Relaxed structures from a DFT study of Sc on Ru's site at the basal ⟨a⟩ edge dislocation in Ru (P63/mmc)

They can include metastable forms and reference structures, such as a clean host or a free molecule. Learned potentials proposed many of the starting structures, and made any amorphous part.

The defect in the perfect supercell (Ru255Sc), relaxed in PBEsol with the first 18 atoms held:
256
Lattice="21.528 0 0 10.764 16.9908 0 0 0 9.3219" pbc="T T T"
Ru 9.419 6.372 0.775
Ru 12.11 6.372 0.775
Ru 20.183 10.619 0.775
Ru 22.874 10.619 0.775
Ru 10.764 0 1.555
Ru 10.764 4.248 1.555
Ru 21.528 12.743 1.555
Ru 10.764 2.124 3.106
Ru 21.528 14.867 3.106
Ru 9.419 6.372 5.436
Ru 12.11 6.372 5.436
Ru 20.183 10.619 5.436
Ru 22.874 10.619 5.436
Ru 10.764 0 6.216
Ru 10.764 4.248 6.216
Ru 21.528 12.743 6.216
Ru 10.764 2.124 7.767
Ru 21.528 14.867 7.767
Ru 4.043 2.131 0.774
Ru 6.733 2.124 0.775
Ru 9.418 2.124 0.775
Ru 12.109 2.123 0.775
Ru 14.794 2.124 0.775
Ru 17.485 2.132 0.775
Ru 20.16 2.178 0.766
Ru 22.896 2.177 0.765
Ru 4.041 6.377 0.775
Ru 6.729 6.372 0.775
Ru 14.8 6.372 0.776
Ru 17.488 6.376 0.775
Ru 20.181 6.376 0.776
Ru 22.875 6.375 0.776
Ru 6.724 10.614 0.774
Ru 9.417 10.616 0.775
Ru 12.111 10.615 0.775
Ru 14.804 10.614 0.775
Ru 17.492 10.619 0.775
Ru 25.564 10.619 0.775
Ru 9.397 14.814 0.765
Ru 12.131 14.815 0.765
Ru 14.807 14.859 0.774
Ru 17.498 14.867 0.775
Ru 20.182 14.868 0.775
Ru 22.873 14.867 0.775
Ru 25.558 14.867 0.776
Ru 28.248 14.859 0.775
Sc -0.001 0 1.555
Ru 2.739 -0.001 1.56
Ru 5.386 0.001 1.551
Ru 8.076 0 1.555
Ru 13.453 0 1.554
Ru 16.143 -0.001 1.552
Ru 18.79 0 1.561
Ru 8.076 4.247 1.555
Ru 13.453 4.247 1.555
Ru 21.528 4.237 1.555
Ru 2.702 4.264 1.562
Ru 5.387 4.25 1.556
Ru 16.142 4.25 1.556
Ru 18.827 4.265 1.562
Ru 5.383 8.496 1.556
Ru 8.073 8.491 1.556
Ru 10.764 8.504 1.555
Ru 13.456 8.491 1.555
Ru 16.147 8.495 1.556
Ru 18.837 8.5 1.556
Ru 21.529 8.487 1.556
Ru 24.22 8.499 1.557
Ru 8.063 12.726 1.561
Ru 13.466 12.727 1.56
Ru 16.151 12.74 1.555
Ru 18.84 12.744 1.554
Ru 24.217 12.744 1.555
Ru 26.905 12.74 1.556
Ru 10.764 12.754 1.555
Ru 2.682 2.118 3.101
Ru 5.383 2.126 3.106
Ru 8.073 2.125 3.104
Ru 13.454 2.125 3.105
Ru 16.144 2.125 3.107
Ru 18.844 2.12 3.103
Ru 21.529 2.176 3.131
Ru 5.383 6.372 3.106
Ru 8.073 6.372 3.105
Ru 10.765 6.369 3.104
Ru 13.455 6.372 3.106
Ru 16.145 6.372 3.106
Ru 18.836 6.37 3.106
Ru 21.528 6.375 3.107
Ru 24.219 6.37 3.105
Ru 8.072 10.62 3.106
Ru 10.764 10.616 3.106
Ru 13.455 10.621 3.105
Ru 16.147 10.619 3.106
Ru 18.837 10.62 3.106
Ru 21.528 10.622 3.104
Ru 24.219 10.619 3.105
Ru 26.909 10.619 3.106
Ru 10.763 14.814 3.131
Ru 13.446 14.872 3.102
Ru 16.147 14.866 3.105
Ru 18.837 14.866 3.105
Ru 24.219 14.865 3.105
Ru 26.908 14.865 3.107
Ru 29.609 14.872 3.102
Ru 1.375 0.001 3.918
Ru 4.039 0 3.886
Ru 6.732 -0.001 3.886
Ru 9.419 0 3.885
Ru 12.11 -0.001 3.885
Ru 14.797 0 3.887
Ru 17.49 0 3.887
Ru 20.154 0 3.918
Ru 4.038 4.246 3.885
Ru 6.729 4.247 3.885
Ru 9.419 4.247 3.886
Ru 12.109 4.247 3.886
Ru 14.799 4.247 3.886
Ru 17.491 4.247 3.885
Ru 20.173 4.264 3.889
Ru 22.884 4.265 3.89
Ru 6.728 8.494 3.886
Ru 9.418 8.49 3.885
Ru 12.111 8.491 3.885
Ru 14.801 8.494 3.885
Ru 17.492 8.496 3.885
Ru 20.182 8.5 3.885
Ru 22.875 8.5 3.885
Ru 25.565 8.496 3.886
Ru 9.408 12.726 3.889
Ru 12.12 12.726 3.889
Ru 14.802 12.744 3.885
Ru 17.493 12.744 3.885
Ru 20.184 12.744 3.886
Ru 22.874 12.744 3.886
Ru 25.563 12.743 3.886
Ru 28.255 12.744 3.885
Ru 1.349 2.133 5.439
Ru 4.04 2.126 5.434
Ru 6.73 2.124 5.435
Ru 9.418 2.124 5.436
Ru 12.108 2.123 5.436
Ru 14.797 2.124 5.436
Ru 17.487 2.126 5.434
Ru 20.178 2.133 5.44
Ru 4.038 6.374 5.436
Ru 6.728 6.371 5.435
Ru 14.8 6.37 5.435
Ru 17.49 6.374 5.436
Ru 20.181 6.378 5.439
Ru 22.875 6.378 5.439
Ru 6.726 10.617 5.435
Ru 9.418 10.613 5.438
Ru 12.111 10.613 5.439
Ru 14.802 10.617 5.435
Ru 17.492 10.621 5.435
Ru 25.564 10.621 5.435
Ru 9.415 14.857 5.44
Ru 12.113 14.858 5.439
Ru 14.805 14.865 5.434
Ru 17.495 14.867 5.436
Ru 20.183 14.867 5.436
Ru 22.872 14.867 5.436
Ru 25.561 14.867 5.436
Ru 28.251 14.865 5.435
Ru 0 0 6.215
Ru 2.692 -0.001 6.221
Ru 5.391 0 6.216
Ru 8.076 0 6.216
Ru 13.453 0 6.215
Ru 16.138 0 6.216
Ru 18.836 0 6.221
Ru 5.384 4.248 6.216
Ru 8.075 4.248 6.216
Ru 13.453 4.248 6.216
Ru 16.144 4.248 6.217
Ru 2.696 4.253 6.216
Ru 18.833 4.252 6.216
Ru 21.528 4.25 6.218
Ru 5.382 8.495 6.216
Ru 8.073 8.494 6.216
Ru 10.764 8.491 6.217
Ru 13.456 8.494 6.216
Ru 16.147 8.496 6.216
Ru 18.837 8.497 6.216
Ru 21.529 8.499 6.217
Ru 24.221 8.497 6.216
Ru 8.069 12.739 6.216
Ru 10.764 12.74 6.218
Ru 13.46 12.738 6.216
Ru 16.149 12.742 6.216
Ru 18.839 12.742 6.216
Ru 24.218 12.742 6.216
Ru 26.908 12.742 6.217
Ru 2.696 2.133 7.766
Ru 5.383 2.125 7.765
Ru 8.074 2.124 7.765
Ru 13.453 2.124 7.766
Ru 16.145 2.125 7.766
Ru 18.832 2.133 7.768
Ru 21.528 2.119 7.78
Ru 5.383 6.373 7.766
Ru 8.073 6.37 7.766
Ru 10.764 6.372 7.766
Ru 13.454 6.37 7.766
Ru 16.145 6.373 7.766
Ru 18.834 6.378 7.765
Ru 21.529 6.372 7.768
Ru 24.222 6.378 7.765
Ru 8.07 10.613 7.765
Ru 10.764 10.619 7.768
Ru 13.457 10.613 7.765
Ru 16.147 10.618 7.766
Ru 18.838 10.621 7.766
Ru 21.528 10.619 7.767
Ru 24.218 10.621 7.766
Ru 26.909 10.618 7.766
Ru 10.764 14.872 7.78
Ru 13.46 14.858 7.767
Ru 16.147 14.865 7.765
Ru 18.838 14.867 7.765
Ru 24.218 14.867 7.766
Ru 26.909 14.866 7.766
Ru 29.596 14.858 7.768
Ru 1.365 0 8.511
Ru 4.037 0 8.546
Ru 6.732 0 8.545
Ru 9.418 0 8.546
Ru 12.11 0 8.546
Ru 14.797 0 8.546
Ru 17.491 0 8.546
Ru 20.164 0 8.51
Ru 6.728 4.248 8.547
Ru 9.42 4.247 8.546
Ru 12.109 4.247 8.547
Ru 14.8 4.248 8.547
Ru 4.04 4.252 8.547
Ru 17.489 4.252 8.547
Ru 20.184 4.265 8.537
Ru 22.873 4.264 8.536
Ru 6.728 8.493 8.546
Ru 9.419 8.49 8.546
Ru 12.11 8.49 8.546
Ru 14.802 8.493 8.547
Ru 17.491 8.498 8.547
Ru 20.183 8.5 8.547
Ru 22.874 8.5 8.546
Ru 25.566 8.498 8.546
Ru 9.419 12.725 8.536
Ru 12.109 12.726 8.536
Ru 14.804 12.739 8.547
Ru 17.493 12.742 8.546
Ru 20.184 12.744 8.546
Ru 22.873 12.743 8.547
Ru 25.564 12.742 8.547
Ru 28.253 12.739 8.546
